Relaxed structures from a DFT study of a vacancy of Si in HfSiO4 (I41/amd)

They can include metastable forms and reference structures, such as a clean host or a free molecule. Learned potentials proposed many of the starting structures, and made any amorphous part.

A periodic cell (Hf30O120Si29, net moment 2 μB), relaxed in HSE06:
179
Lattice="9.8859 3.2953 8.9375 3.2953 -9.8859 -8.9375 -3.2953 9.8859 -8.9375" pbc="T T T"
O -0.004 1.202 -15.977
Si 0.006 0.002 -14.885
O 1.229 -3.272 -14.464
O 1.213 0.01 -13.805
Hf 3.304 0.023 -13.405
Si -0.003 3.296 -13.416
O 3.293 -2.069 -12.993
O 3.311 2.079 -12.985
O -0.012 2.092 -12.317
O -0.009 4.508 -12.332
Si 3.29 -3.276 -11.914
Si 3.322 3.296 -11.923
O 2.058 0.014 -11.472
O 4.494 -0.012 -11.492
O -2.083 6.596 -11.494
O 2.073 -3.275 -10.838
O 4.499 -3.289 -10.84
O 2.095 3.28 -10.846
O 4.519 3.356 -10.827
Si 3.279 -6.59 -10.435
Si 3.287 0.001 -10.421
Hf 6.583 3.1 -10.397
Hf 0.004 3.299 -10.426
O 6.603 -1.263 -9.991
O -0.067 1.222 -9.959
O 0.005 5.375 -10.013
O 6.604 1.143 -9.855
O 3.299 -7.809 -9.371
O 3.267 -5.374 -9.367
O 3.277 5.386 -9.36
O 3.289 -1.21 -9.339
O 3.324 1.211 -9.341
Hf 3.293 -9.881 -8.932
Hf 3.305 -3.3 -8.936
Si 6.613 -0.114 -8.871
Hf 3.299 3.307 -8.946
Si 0.004 6.587 -8.936
O 1.211 -3.28 -8.519
O 5.376 -3.296 -8.519
O 1.215 3.292 -8.52
O 5.371 3.264 -8.496
O 7.814 3.267 -8.503
O 5.318 -6.586 -7.899
O 1.205 0.013 -7.853
O -1.206 6.582 -7.856
O 1.218 6.59 -7.864
O 5.393 -0.09 -7.813
O 7.826 -0.087 -7.804
Si 6.596 -3.31 -7.453
Hf 3.335 -0.006 -7.465
Hf 3.301 6.602 -7.459
Hf 3.291 -6.598 -7.439
Si 0.001 3.299 -7.445
Si 6.595 3.263 -7.436
O 3.268 -4.508 -7.04
O 3.288 -2.083 -7.028
O 3.293 2.071 -7.033
O 9.897 2.077 -7.017
O 3.293 4.508 -7.047
O 6.581 -4.514 -6.378
O 6.622 -2.11 -6.353
O 0 2.084 -6.361
O 6.602 2.052 -6.361
O 0.001 4.508 -6.363
O 6.592 4.482 -6.367
O 0.006 8.67 -6.379
Hf 6.689 -6.6 -5.985
Si 3.283 -3.301 -5.958
Hf 0.162 -0.001 -5.957
Si 3.303 3.295 -5.974
Hf 0.019 6.606 -5.956
Hf 6.59 6.566 -5.989
Hf 6.616 -0.025 -5.925
O 4.489 -6.594 -5.553
O 2.141 -0.012 -5.558
O 2.091 6.6 -5.558
O 4.515 6.604 -5.58
O 4.542 -0.013 -5.534
O 8.692 0.03 -5.511
O 8.653 6.585 -5.549
O 2.074 -3.294 -4.878
O 4.499 -3.301 -4.886
O 2.087 3.297 -4.898
O 4.512 3.288 -4.899
O 8.676 3.3 -4.873
O 2.078 9.915 -4.884
O 8.706 -3.355 -4.833
Hf 6.576 -3.322 -4.477
Si 3.345 -0.01 -4.459
Si 9.907 0.076 -4.457
Hf 0.019 3.319 -4.469
Hf 6.591 3.288 -4.466
Si 3.309 6.617 -4.484
O 0.047 1.212 -4.069
O -0.007 5.392 -4.051
O 6.585 5.375 -4.066
O 6.59 7.799 -4.063
O 6.611 -5.372 -4.05
O 6.617 -1.224 -4.044
O 6.6 1.205 -4.036
O 3.303 -1.222 -3.393
O 9.897 -1.142 -3.371
O 3.303 1.209 -3.409
O 9.898 1.258 -3.357
O 3.309 5.38 -3.435
O 3.306 7.81 -3.402
Hf 3.292 -3.306 -2.978
Hf 9.879 -3.106 -2.982
Si 0.002 0.004 -2.976
Si 6.6 -0.01 -2.965
Hf 3.284 3.304 -3.012
Hf 9.873 3.329 -2.952
Si 6.593 6.587 -2.987
Hf 3.286 10.008 -2.959
O 5.38 -3.293 -2.573
O 7.81 -3.272 -2.565
O 11.951 -3.295 -2.581
O 1.185 3.305 -2.593
O 5.356 3.296 -2.576
O 7.785 3.303 -2.567
O 5.385 9.889 -2.555
O 1.211 -0.031 -1.906
O 5.378 -0.016 -1.905
O 7.814 -0.006 -1.89
O 5.384 6.585 -1.909
O 7.805 6.594 -1.906
Si 6.588 -3.286 -1.493
Hf 3.293 -0.005 -1.492
Si 6.566 3.297 -1.497
Hf 3.298 6.597 -1.53
Si 6.591 9.885 -1.477
Hf 9.886 0.052 -1.44
O 9.886 -4.534 -1.27
O 3.296 -2.088 -1.074
O 9.889 -2.086 -1.078
O 3.202 2.074 -1.136
O 3.208 4.512 -1.143
O 9.818 2.106 -1.014
O 6.591 -2.076 -0.412
O 6.563 2.071 -0.442
O 6.566 4.516 -0.433
O 6.6 8.671 -0.4
O 6.575 11.097 -0.399
Si 9.886 -3.383 -0.078
Si 3.178 3.296 -0.079
Hf 6.592 0.01 0.011
Hf 6.594 6.584 -0.005
Si 9.806 3.314 0.073
O 2.08 -0.014 0.406
O 4.504 0.017 0.407
O 8.679 -0.001 0.425
O 4.516 6.56 0.413
O 8.674 6.611 0.421
O 4.435 3.289 0.906
O 8.676 -3.373 1.008
O 11.087 -3.378 1.019
O 8.647 3.298 1.233
Si 3.29 -0.003 1.485
Si 9.889 -0.003 1.502
Hf 6.383 3.292 1.475
Hf 6.605 9.884 1.505
O 6.592 -1.191 1.912
O 6.634 1.231 1.895
O 6.646 5.368 1.909
O 6.58 7.8 1.936
O 9.884 -1.228 2.556
O 3.275 1.205 2.554
O 9.901 1.214 2.578
Si 6.591 0.035 2.99
Si 6.595 6.57 2.984
O 5.33 3.302 3.155
O 7.764 3.431 3.726
O 7.81 0.047 4.059
O 7.796 6.59 4.087
Hf 9.872 -0.017 4.485
O 7.248 4.043 4.601
O 9.88 2.103 4.86
O 6.561 2.08 5.791
O 8.664 3.351 7.019

A periodic cell (Hf30O120Si29, charge -1, net moment 1 μB), relaxed in HSE06:
179
Lattice="9.8859 3.2953 8.9375 3.2953 -9.8859 -8.9375 -3.2953 9.8859 -8.9375" pbc="T T T"
O -0.003 1.204 -15.977
Si 0.004 0.001 -14.889
O 1.226 -3.276 -14.466
O 1.209 0.004 -13.807
Hf 3.303 0.023 -13.404
Si -0.005 3.297 -13.42
O 3.293 -2.072 -12.992
O 3.294 2.073 -12.981
O -0.013 2.091 -12.326
O -0.007 4.508 -12.336
Si 3.292 -3.282 -11.917
Si 3.319 3.297 -11.929
O 2.061 0.008 -11.478
O 4.493 -0.011 -11.49
O -2.082 6.596 -11.494
O 2.074 -3.283 -10.842
O 4.501 -3.292 -10.841
O 2.096 3.283 -10.848
O 4.519 3.353 -10.838
Si 3.291 -6.588 -10.437
Si 3.286 0 -10.42
Hf 6.595 3.099 -10.436
Hf 0.006 3.297 -10.43
O 6.592 -1.26 -9.987
O -0.042 1.219 -9.981
O 0.007 5.378 -10.016
O 6.597 1.149 -9.854
O 3.309 -7.805 -9.37
O 3.268 -5.373 -9.367
O 3.279 5.387 -9.364
O 3.284 -1.212 -9.341
O 3.316 1.212 -9.342
Hf 3.307 3.306 -8.95
Hf 3.303 -3.299 -8.937
Si 6.599 -0.107 -8.869
Si 0.004 6.589 -8.938
O 1.21 -3.287 -8.523
O 5.371 -3.298 -8.518
O 1.22 3.3 -8.528
O 5.371 3.27 -8.503
O 7.815 3.267 -8.501
O 5.332 -6.583 -7.906
O 1.209 0.009 -7.862
O -1.205 6.585 -7.858
O 1.22 6.592 -7.867
O 5.379 -0.085 -7.81
O 7.815 -0.08 -7.806
Si 6.593 -3.304 -7.454
Si 0.009 3.307 -7.451
Hf 3.304 6.602 -7.464
Hf 3.302 -6.6 -7.446
Hf 3.304 -0.005 -7.448
Si 6.593 3.264 -7.442
O 3.268 -4.51 -7.04
O 3.287 -2.088 -7.03
O 3.296 2.076 -7.032
O 9.894 2.075 -7.018
O 3.301 4.51 -7.047
O 6.582 -4.505 -6.376
O 6.612 -2.103 -6.356
O 0.018 2.1 -6.368
O 6.596 2.054 -6.362
O 0.011 4.519 -6.373
O 6.59 4.481 -6.368
O 0.002 8.665 -6.38
Hf 6.69 -6.599 -5.989
Si 3.281 -3.303 -5.958
Hf 0.067 0.003 -5.955
Si 3.308 3.299 -5.971
Hf 0.017 6.602 -5.955
Hf 6.592 6.566 -5.992
Hf 6.601 -0.02 -5.926
O 4.483 -6.593 -5.559
O 2.116 -0.017 -5.557
O 2.093 6.596 -5.558
O 4.517 6.599 -5.579
O 8.651 6.585 -5.552
O 4.526 -0.009 -5.528
O 8.684 0.024 -5.512
O 2.073 -3.299 -4.878
O 4.498 -3.298 -4.885
O 2.095 3.311 -4.894
O 4.517 3.288 -4.894
O 8.673 3.299 -4.876
O 2.075 9.898 -4.881
O 8.703 -3.327 -4.837
Hf 6.58 -3.321 -4.478
Si 3.313 -0.007 -4.463
Si 9.902 0.059 -4.46
Hf 0.025 3.303 -4.475
Hf 6.592 3.29 -4.455
Si 3.311 6.611 -4.483
O 0.116 1.226 -4.062
O 0 5.389 -4.054
O 6.588 5.377 -4.065
O 6.591 7.801 -4.065
O 6.591 -5.366 -4.048
O 6.606 -1.222 -4.044
O 6.595 1.206 -4.036
O 3.294 -1.219 -3.392
O 9.894 -1.157 -3.372
O 3.295 1.21 -3.404
O 9.894 1.245 -3.366
O 3.314 5.376 -3.431
O 3.305 7.801 -3.399
Hf 3.291 -3.301 -2.98
Hf 9.893 -3.142 -3.001
Si 6.593 -0.009 -2.964
Hf 3.294 3.302 -3
Hf 9.873 3.321 -2.958
Si 6.596 6.591 -2.988
Hf 3.287 10.006 -2.957
O 5.38 -3.287 -2.572
O 7.813 -3.278 -2.569
O 11.964 -3.301 -2.585
O 1.201 3.318 -2.585
O 5.368 3.296 -2.562
O 7.789 3.301 -2.558
O 5.385 9.882 -2.551
O 1.202 -0.033 -1.91
O 5.372 -0.013 -1.903
O 7.812 -0.008 -1.896
O 5.385 6.588 -1.911
O 7.809 6.597 -1.911
Si 6.593 -3.283 -1.496
Hf 3.282 -0.001 -1.495
Hf 9.884 0.038 -1.451
Si 6.576 3.297 -1.467
Hf 3.301 6.598 -1.527
Si 6.592 9.882 -1.478
O 9.89 -4.541 -1.276
O 3.295 -2.087 -1.076
O 9.897 -2.099 -1.09
O 3.23 2.078 -1.122
O 3.237 4.513 -1.131
O 9.846 2.098 -1.04
O 6.596 -2.074 -0.415
O 6.578 2.065 -0.428
O 6.582 4.525 -0.421
O 6.602 8.67 -0.402
O 6.576 11.094 -0.399
Si 9.892 -3.389 -0.085
Si 3.224 3.3 -0.058
Hf 13.175 -6.587 -0.005
Hf 6.588 0.026 0.016
Si 9.832 3.307 0.048
Hf 6.591 6.575 -0.001
O 2.078 -0.015 0.404
O 4.501 0.009 0.41
O 8.68 -0.008 0.416
O 4.508 6.578 0.407
O 8.68 6.612 0.416
O 4.467 3.3 0.942
O 8.68 -3.377 1.002
O 11.092 -3.384 1.013
O 8.66 3.286 1.17
Si 3.287 -0.006 1.485
Si 9.887 -0.008 1.498
Hf 6.6 9.884 1.5
Hf 6.446 3.308 1.614
O 6.592 -1.203 1.914
O 6.632 1.212 1.906
O 6.607 5.413 1.893
O 6.58 7.821 1.935
O 9.885 -1.237 2.547
O 3.267 1.198 2.556
O 9.895 1.201 2.577
Si 6.591 0.019 2.997
Si 6.596 6.591 2.987
O 5.297 3.287 3.214
O 7.836 3.532 3.443
O 7.809 0.015 4.064
O 7.806 6.643 4.074
Hf 9.867 -0.003 4.483
O 7.422 4.061 4.555
O 9.858 2.098 4.872
O 6.574 2.062 5.777
Si 9.868 3.311 5.95
O 8.675 3.35 7.046

A periodic cell (Hf30O120Si29, charge -4), relaxed in HSE06:
179
Lattice="9.8859 3.2953 8.9375 3.2953 -9.8859 -8.9375 -3.2953 9.8859 -8.9375" pbc="T T T"
O -0.019 1.224 -15.908
O 1.179 -3.315 -14.483
O 1.191 0 -13.802
Hf 3.29 -0.096 -13.432
Si -0.006 3.294 -13.439
O 3.296 -1.984 -13.053
O 3.312 2.088 -12.997
O -0.011 2.088 -12.329
O 0 4.503 -12.328
Hf 0.01 0.002 -11.916
Si 3.302 3.284 -11.922
O 2.087 -6.207 -11.603
O 2.067 0.026 -11.488
O 4.521 0.02 -11.495
O -2.087 6.597 -11.503
Si 3.295 -4.943 -11.172
O 2.086 3.288 -10.842
O 4.513 3.287 -10.839
O 2.088 -3.678 -10.742
O 4.502 -3.679 -10.742
Si 3.295 -0.02 -10.445
Hf -0.01 3.305 -10.438
Hf 6.608 3.301 -10.425
O 6.565 -1.218 -10.016
O -0.01 1.218 -10.002
O 6.591 1.209 -10.01
O -0.001 5.383 -10.016
O 3.293 -5.32 -9.42
O 3.298 -1.228 -9.369
O 3.296 1.196 -9.36
O 3.317 5.366 -9.37
O 3.294 -7.902 -9.293
Hf 3.291 3.286 -8.95
Hf 3.299 -9.791 -8.913
Hf 3.296 -3.33 -8.928
Si 0.002 -0.005 -8.939
Si 6.591 -0.009 -8.939
Si 0.005 6.591 -8.906
O 1.205 -3.227 -8.474
O 5.386 -3.239 -8.473
O 1.208 3.307 -8.528
O 5.371 3.301 -8.523
O 7.784 3.283 -8.519
O 5.41 -6.571 -7.862
O 1.214 -0.007 -7.862
O 5.378 -0.006 -7.861
O 7.8 -0.013 -7.861
O -1.244 6.584 -7.899
O 1.261 6.581 -7.908
Hf 3.295 -6.64 -7.794
Hf 3.297 -0.023 -7.461
Si 6.607 -3.288 -7.427
Si -0.008 3.321 -7.443
Si 6.581 3.295 -7.443
Hf 3.268 6.583 -7.446
O 3.294 -4.51 -7.053
O 3.316 2.065 -7.063
O 3.302 -2.062 -6.987
O 9.881 2.077 -7.005
O 3.305 4.49 -7.047
O 6.608 -4.508 -6.36
O -0.008 2.062 -6.42
O 6.575 2.079 -6.373
O 0 4.51 -6.354
O 6.586 4.505 -6.367
O 0.018 8.661 -6.437
O 6.61 -2.077 -6.349
Si 3.303 -3.322 -5.964
Hf 6.599 0.001 -5.953
Si 3.31 3.27 -5.978
Hf 6.617 6.598 -5.961
Hf 6.553 -6.612 -5.947
Hf -0.003 0.023 -5.946
Si 9.868 3.294 -5.939
Hf 0 6.64 -5.614
O 4.538 -6.585 -5.508
O 2.08 0.007 -5.545
O 4.509 0.017 -5.539
O 8.654 0.03 -5.531
O 2.12 6.568 -5.547
O 4.527 6.619 -5.537
O 8.624 6.6 -5.499
O 2.087 -3.308 -4.88
O 4.513 -3.314 -4.877
O 8.67 -3.296 -4.899
O 2.089 3.227 -4.933
O 4.513 3.284 -4.903
O 8.653 3.27 -4.861
O 2.101 9.898 -4.889
Hf 6.615 -3.302 -4.453
Si 3.292 0.004 -4.469
Si 9.873 0.008 -4.46
Hf -0.002 3.33 -4.479
Hf 6.567 3.299 -4.451
Si 3.315 6.594 -4.461
O 6.59 -1.209 -4.05
O 6.595 1.212 -4.051
O 6.605 -5.368 -4.034
O -0.004 1.228 -4.038
O 0.001 5.319 -3.988
O 6.571 5.378 -4.046
O 6.568 7.815 -4.037
O 9.911 -5.373 -3.391
O 3.304 -1.219 -3.405
O 9.819 -1.211 -3.407
O 3.268 1.213 -3.393
O 9.92 1.21 -3.374
O 3.362 5.375 -3.408
O 3.263 7.801 -3.382
Hf 3.304 -3.305 -2.969
Hf 10.005 -3.262 -2.983
Si -0.001 0.02 -2.962
Si 6.609 0.001 -2.971
Hf 3.173 3.324 -2.98
Si 6.563 6.592 -2.973
Hf 3.277 9.879 -2.982
O 1.206 3.677 -2.666
O 5.388 -3.294 -2.558
O 7.819 -3.292 -2.577
O 5.367 3.289 -2.575
O 7.801 3.295 -2.554
O 5.372 9.894 -2.568
O 1.227 -0.027 -1.919
O 5.38 0 -1.915
O 7.813 0.006 -1.895
O 5.361 6.586 -1.893
O 7.793 6.589 -1.911
Si 6.618 -3.297 -1.497
Hf 3.285 -0.002 -1.491
Hf 10.007 -0.029 -1.49
Si 6.571 3.294 -1.499
Hf 3.175 6.556 -1.487
Si 6.583 9.897 -1.485
O 9.918 -4.507 -1.088
O 3.305 -2.089 -1.078
O 9.818 -2.08 -1.062
O 3.26 2.085 -1.095
O 9.912 2.082 -1.077
O 3.361 4.506 -1.063
O 6.609 -2.083 -0.423
O 6.585 2.083 -0.419
O 6.591 4.504 -0.419
O 6.576 8.663 -0.436
O 6.573 11.092 -0.41
Si 9.865 -3.299 -0.008
Hf 6.613 -0.005 -0.019
Si 3.307 3.287 -0.01
Hf 6.566 6.596 -0.017
O 2.103 0 0.395
O 4.527 0.025 0.391
O 8.667 0.011 0.433
O 4.51 6.591 0.429
O 8.667 6.609 0.407
O 8.653 -3.324 1.068
O 11.06 -3.273 1.078
O 4.526 3.265 1.061
O 8.671 3.278 1.069
Si 3.312 0.001 1.47
Si 9.87 0.024 1.508
Hf 6.581 3.294 1.484
Hf 6.627 9.907 1.477
O 6.594 -1.21 1.897
O 6.605 1.216 1.904
O 6.571 5.372 1.879
O 6.572 7.803 1.891
O 3.299 1.218 2.535
O 9.876 -1.195 2.577
O 9.865 1.23 2.593
Si 6.599 -0.001 2.974
Si 6.573 6.583 2.957
O 5.381 3.308 3.391
O 7.802 3.3 3.392
O 7.795 6.534 4.004
O 7.81 -0.006 4.054
Hf 9.89 0.009 4.48
Si 6.589 3.304 4.469
O 9.884 2.098 4.89
O 6.589 2.085 5.54
O 8.659 3.275 7.025

A periodic cell (Hf30O120Si29, net moment 2 μB), relaxed in DD-r2SCAN (26.9% exact exchange):
179
Lattice="9.8282 3.2761 8.9057 3.2761 -9.8282 -8.9057 -3.2761 9.8282 -8.9057" pbc="T T T"
O -0.001 1.2 -15.917
Si 0.009 0.005 -14.833
O 1.226 -3.251 -14.41
O 1.209 0.011 -13.76
Hf 3.287 0.024 -13.359
Si 0.001 3.279 -13.369
O 3.275 -2.054 -12.944
O 3.293 2.067 -12.935
O -0.009 2.081 -12.278
O -0.006 4.486 -12.293
Si 3.273 -3.255 -11.873
Si 3.304 3.279 -11.881
Hf -0.011 0.035 -11.848
O 2.046 0.016 -11.427
O 4.472 -0.01 -11.449
O -2.066 6.561 -11.45
O 2.061 -3.255 -10.804
O 4.477 -3.267 -10.807
O 2.083 3.262 -10.812
O 4.495 3.341 -10.793
Si 3.263 -6.55 -10.399
Si 3.271 0.003 -10.385
Hf 6.548 3.088 -10.366
Hf 0.007 3.282 -10.389
O 6.568 -1.254 -9.953
O 0.009 5.345 -9.975
O -0.066 1.219 -9.92
O 6.566 1.141 -9.821
O 3.284 -7.762 -9.342
O 3.25 -5.339 -9.339
O 3.27 -1.202 -9.311
O 3.307 1.208 -9.312
O 3.259 5.356 -9.331
Hf 3.276 -9.82 -8.901
Hf 3.288 -3.278 -8.905
Hf 3.282 3.291 -8.915
Si 0.006 6.551 -8.905
Si 6.576 -0.109 -8.843
O 1.208 -3.26 -8.485
O 5.345 -3.273 -8.486
O 5.34 3.25 -8.463
O 1.212 3.273 -8.485
O 7.772 3.252 -8.471
O 5.289 -6.544 -7.874
O 5.362 -0.087 -7.791
O 7.783 -0.081 -7.783
O 1.199 0.015 -7.829
O -1.198 6.546 -7.833
O 1.215 6.554 -7.84
Hf 3.275 -6.557 -7.414
Si 6.559 -3.289 -7.428
Hf 3.315 -0.003 -7.439
Si 6.559 3.247 -7.412
Si 0.003 3.282 -7.419
Hf 3.284 6.566 -7.433
O 3.252 -4.48 -7.012
O 3.27 -2.066 -7
O 3.276 2.06 -7.004
O 9.842 2.066 -6.99
O 3.277 4.487 -7.018
O 6.543 -4.486 -6.359
O 0.008 8.62 -6.362
O 6.587 -2.093 -6.337
O 6.565 2.04 -6.345
O -0.001 2.072 -6.343
O 0.004 4.486 -6.345
O 6.556 4.459 -6.349
Hf 6.65 -6.559 -5.962
Si 3.287 3.279 -5.954
Hf 6.555 6.53 -5.969
Si 3.266 -3.279 -5.938
Hf 0.16 0 -5.936
Hf 6.579 -0.022 -5.907
Hf 0.021 6.57 -5.936
O 4.493 6.569 -5.556
O 4.47 -6.553 -5.529
O 2.128 -0.009 -5.535
O 4.519 -0.01 -5.512
O 8.642 0.032 -5.489
O 8.606 6.548 -5.526
O 2.08 6.564 -5.534
O 2.062 -3.272 -4.865
O 4.477 -3.278 -4.873
O 2.075 3.28 -4.886
O 4.49 3.271 -4.886
O 8.626 3.282 -4.861
O 2.067 9.858 -4.872
O 8.657 -3.337 -4.821
Hf 6.54 -3.3 -4.463
Hf 0.022 3.302 -4.454
Hf 6.555 3.271 -4.451
Si 3.293 6.582 -4.468
Si 3.327 -0.007 -4.445
Si 9.852 0.076 -4.442
O 0.048 1.209 -4.052
O 6.571 -5.336 -4.032
O 6.581 -1.217 -4.027
O 6.563 1.202 -4.019
O 6.55 5.344 -4.049
O -0.005 5.361 -4.033
O 6.555 7.756 -4.045
O 3.287 -1.213 -3.386
O 9.841 -1.137 -3.365
O 3.285 1.206 -3.402
O 3.292 5.351 -3.427
O 3.29 7.771 -3.395
O 9.842 1.252 -3.349
Hf 3.275 -3.283 -2.968
Hf 9.824 -3.092 -2.974
Si 0.005 0.006 -2.966
Si 6.564 -0.008 -2.956
Hf 3.267 3.287 -3
Si 6.558 6.55 -2.977
Hf 3.27 9.952 -2.951
O 5.349 -3.27 -2.562
O 7.768 -3.253 -2.553
O 11.882 -3.278 -2.569
O 1.183 3.288 -2.58
O 5.325 3.279 -2.562
O 7.743 3.286 -2.555
O 5.355 9.832 -2.543
O 1.209 -0.029 -1.904
O 5.347 -0.013 -1.903
O 7.773 -0.005 -1.889
O 5.354 6.549 -1.907
O 7.764 6.557 -1.904
Si 6.552 -3.265 -1.489
Hf 3.277 -0.002 -1.488
Si 6.53 3.28 -1.491
Hf 3.281 6.561 -1.525
Si 6.554 9.829 -1.473
Hf 9.831 0.051 -1.437
O 9.83 -4.51 -1.262
O 3.28 -2.072 -1.067
O 9.835 -2.073 -1.073
O 3.187 2.064 -1.127
O 3.194 4.489 -1.134
O 9.762 2.093 -1.007
O 6.555 -2.06 -0.416
O 6.53 2.06 -0.443
O 6.532 4.493 -0.434
O 6.564 8.622 -0.404
O 6.538 11.037 -0.403
Si 9.831 -3.363 -0.079
Si 3.166 3.28 -0.077
Hf 6.556 0.012 0.01
Hf 6.559 6.548 -0.006
Si 9.749 3.297 0.072
O 2.069 -0.011 0.407
O 4.482 0.02 0.41
O 8.629 -0.002 0.425
O 4.494 6.522 0.415
O 8.624 6.577 0.422
O 4.415 3.272 0.902
O 8.626 -3.352 0.999
O 11.028 -3.357 1.01
O 8.595 3.281 1.224
Si 3.273 0 1.479
Si 9.834 -0.002 1.496
Hf 6.354 3.275 1.474
Hf 6.569 9.829 1.499
O 6.556 -1.184 1.908
O 6.602 1.227 1.891
O 6.616 5.338 1.906
O 6.542 7.759 1.932
O 9.83 -1.221 2.542
O 3.256 1.202 2.54
O 9.844 1.21 2.563
Si 6.556 0.037 2.979
Si 6.56 6.535 2.972
O 5.303 3.287 3.151
O 7.722 3.412 3.715
O 7.769 0.046 4.039
O 7.756 6.558 4.067
Hf 9.817 -0.014 4.469
O 7.217 4.039 4.574
O 9.824 2.091 4.846
O 6.529 2.075 5.76
O 8.615 3.338 6.988

A periodic cell (Hf30O120Si29, charge -1, net moment 1 μB), relaxed in DD-r2SCAN (26.9% exact exchange):
179
Lattice="9.8282 3.2761 8.9057 3.2761 -9.8282 -8.9057 -3.2761 9.8282 -8.9057" pbc="T T T"
O 0 1.202 -15.916
Si 0.006 0.004 -14.836
O 1.222 -3.254 -14.412
O 1.206 0.006 -13.762
Hf 3.286 0.025 -13.357
Si -0.001 3.28 -13.372
O 3.275 -2.056 -12.943
O 3.275 2.063 -12.931
O -0.01 2.08 -12.286
O -0.004 4.487 -12.296
Si 3.275 -3.26 -11.875
Si 3.301 3.281 -11.887
O 2.049 0.01 -11.434
O 4.471 -0.009 -11.446
O -2.066 6.561 -11.45
O 2.063 -3.261 -10.809
O 4.478 -3.27 -10.807
O 2.083 3.266 -10.813
O 4.496 3.339 -10.804
Si 3.274 -6.547 -10.401
Si 3.269 0.003 -10.383
Hf 6.559 3.089 -10.404
Hf 0.009 3.281 -10.393
O 0.01 5.348 -9.978
O 6.556 -1.249 -9.95
O -0.042 1.216 -9.941
O 6.558 1.149 -9.822
O 3.295 -7.757 -9.34
O 3.251 -5.337 -9.339
O 3.266 -1.204 -9.312
O 3.298 1.21 -9.314
O 3.261 5.358 -9.335
Hf 3.285 -3.276 -8.906
Hf 3.289 3.29 -8.919
Si 0.006 6.553 -8.907
Si 6.561 -0.1 -8.841
O 1.207 -3.266 -8.49
O 5.34 -3.275 -8.485
O 1.217 3.283 -8.494
O 5.341 3.256 -8.471
O 7.773 3.253 -8.469
O 5.305 -6.54 -7.881
O 5.347 -0.08 -7.789
O 7.772 -0.074 -7.785
O 1.203 0.012 -7.838
O -1.198 6.55 -7.835
O 1.217 6.557 -7.844
Hf 3.286 -6.558 -7.42
Si 6.556 -3.281 -7.428
Hf 3.285 -0.001 -7.422
Si 6.557 3.249 -7.417
Si 0.011 3.29 -7.425
Hf 3.287 6.567 -7.438
O 3.252 -4.482 -7.012
O 3.269 -2.07 -7.002
O 3.279 2.066 -7.003
O 9.838 2.065 -6.99
O 3.284 4.49 -7.018
O 6.545 -4.476 -6.358
O 0.02 2.088 -6.35
O 0.014 4.497 -6.355
O 0.004 8.616 -6.362
O 6.576 -2.085 -6.339
O 6.559 2.044 -6.346
O 6.554 4.46 -6.349
Hf 6.651 -6.557 -5.966
Si 3.291 3.284 -5.95
Hf 6.557 6.53 -5.971
Si 3.264 -3.28 -5.938
Hf 0.063 0.006 -5.932
Hf 6.563 -0.016 -5.907
Hf 0.018 6.566 -5.935
O 4.494 6.564 -5.556
O 4.464 -6.551 -5.536
O 2.101 -0.013 -5.533
O 4.501 -0.005 -5.505
O 8.633 0.027 -5.49
O 8.604 6.549 -5.529
O 2.081 6.561 -5.534
O 2.061 -3.276 -4.866
O 4.475 -3.275 -4.873
O 2.084 3.295 -4.881
O 4.495 3.272 -4.88
O 8.623 3.282 -4.863
O 2.063 9.844 -4.87
O 8.653 -3.306 -4.826
Hf 6.543 -3.298 -4.464
Hf 0.027 3.287 -4.461
Si 3.294 6.577 -4.468
Si 3.294 -0.003 -4.449
Si 9.845 0.059 -4.445
Hf 6.556 3.273 -4.44
O 6.55 -5.33 -4.03
O 6.569 -1.214 -4.027
O 0.114 1.222 -4.044
O 6.557 1.204 -4.019
O 6.552 5.347 -4.047
O 0.001 5.358 -4.036
O 6.556 7.76 -4.048
O 3.277 -1.21 -3.385
O 9.838 -1.153 -3.367
O 3.278 1.209 -3.396
O 9.838 1.24 -3.358
O 3.297 5.348 -3.423
O 3.288 7.764 -3.392
Hf 3.275 -3.278 -2.97
Hf 9.838 -3.129 -2.994
Si 6.557 -0.006 -2.955
Hf 3.278 3.287 -2.989
Si 6.56 6.555 -2.978
Hf 3.27 9.95 -2.95
Hf 9.817 3.303 -2.948
O 5.35 -3.263 -2.561
O 7.772 -3.258 -2.557
O 11.896 -3.282 -2.573
O 1.199 3.302 -2.572
O 5.338 3.28 -2.549
O 7.747 3.284 -2.546
O 5.353 9.825 -2.539
O 1.201 -0.03 -1.907
O 5.342 -0.01 -1.901
O 7.77 -0.007 -1.895
O 5.355 6.553 -1.909
O 7.768 6.562 -1.909
Si 6.557 -3.261 -1.492
Hf 3.267 0.002 -1.49
Si 6.54 3.281 -1.462
Hf 3.284 6.563 -1.522
Si 6.555 9.827 -1.474
Hf 9.828 0.037 -1.448
O 9.835 -4.516 -1.267
O 3.279 -2.069 -1.069
O 9.843 -2.086 -1.085
O 3.216 2.068 -1.113
O 3.223 4.492 -1.122
O 9.788 2.086 -1.032
O 6.561 -2.057 -0.419
O 6.544 2.054 -0.43
O 6.548 4.503 -0.424
O 6.566 8.622 -0.405
O 6.539 11.034 -0.403
Si 9.837 -3.368 -0.085
Si 3.212 3.284 -0.056
Hf 13.101 -6.545 -0.005
Hf 6.552 0.028 0.015
Si 9.774 3.289 0.048
Hf 6.556 6.54 -0.002
O 2.067 -0.012 0.406
O 4.479 0.012 0.413
O 8.631 -0.009 0.417
O 4.485 6.544 0.408
O 8.63 6.578 0.418
O 4.448 3.283 0.939
O 8.631 -3.355 0.994
O 11.033 -3.362 1.004
O 8.607 3.27 1.163
Si 3.27 -0.003 1.479
Si 9.832 -0.006 1.492
Hf 6.563 9.831 1.493
Hf 6.415 3.293 1.614
O 6.555 -1.196 1.911
O 6.599 1.208 1.902
O 6.572 5.385 1.887
O 6.543 7.781 1.931
O 9.831 -1.229 2.533
O 3.249 1.196 2.543
O 9.837 1.199 2.563
Si 6.555 0.022 2.985
Si 6.56 6.556 2.975
O 5.27 3.272 3.212
O 7.79 3.519 3.439
O 7.767 0.015 4.044
O 7.765 6.606 4.053
Hf 9.812 -0.001 4.466
O 7.371 4.059 4.543
O 9.803 2.086 4.859
O 6.542 2.058 5.746
Si 9.815 3.294 5.929
O 8.628 3.337 7.017
